AgLiCdO2 (P3m1)

AgLiCdO2 was built from NaLiCdO2 (P3m1; itself a constructed crystal) by replacing Na by Ag.

How was it computed?
r2SCAN: meta-GGA DFT (our DFT code), gave the structure
PBEsol: plane-wave DFT (our DFT code), relaxed for itself
MACE-MPA-0: machine-learned potential, relaxed for itself
MS-PBEl: meta-GGA DFT (VASP), relaxed for itself

Computing times, on virtual CPUs of a shared Intel Xeon server
Method | k-points | One run
r2SCAN (our DFT code) | 12×12×6 | 81 s on 1 CPU
r2SCAN (VASP) | 12×12×6 | not given
PBEsol (our DFT code) | 12×12×6 | 54 s on 1 CPU
r2SCAN+D4 (VASP) | 12×12×6 | not given
MS-PBEl (VASP) | 12×12×6 | not given
MACE-MPA-0 | n/a | under 1 s on 1 CPU
One run is the wall time to compute the 5-atom cell from scratch, at fixed geometry with those k-points, plus any analysis of its bands, orbitals and charges, which differs between methods.

A machine-learned potential finds that this structure, once disturbed, distorts and gains at least 105 meV per atom. MS-PBEl is a meta-GGA “made simple”, meant for molecules on metals. The density of states is a broadened average over interpolated bands, and can be 20% or more from the value at the Fermi level itself.

Where are the atoms?
data_AgLiCdO2
_symmetry_space_group_name_H-M 'P3m1'
_symmetry_Int_Tables_number 156
_cell_length_a 3.372
_cell_length_b 3.372
_cell_length_c 6.628
_cell_angle_alpha 90
_cell_angle_beta 90
_cell_angle_gamma 120
loop_
_atom_site_label
_atom_site_fract_x
_atom_site_fract_y
_atom_site_fract_z
Li1 0.3333 0.6667 0.2779
O1 0.3333 0.6667 0.7615
O2 0.6667 0.3333 0.2757
Ag1 0 0 0.0053
Cd1 0.6667 0.3333 0.6041

What is known of its stability?
At 0 K, PBEsol finds it unstable against strain.

What does the calculation predict?
Property | r2SCAN | PBEsol | MACE-MPA-0 | MS-PBEl
Formation energy (eV/atom) | −0.956 | −0.822 | −0.913 | −0.742
Volume per atom (Å³) | 13.05 | 12.82 | 13.63 | 13.49
Density of states at E_F (states/eV per atom) | 0.37 | 0.47 | n/a | 0.47
Highest phonon at Γ (cm⁻¹) | n/a | 473 | 471 | n/a

It has no band gap in r2SCAN, and the states at the Fermi level are mainly O p and Ag d.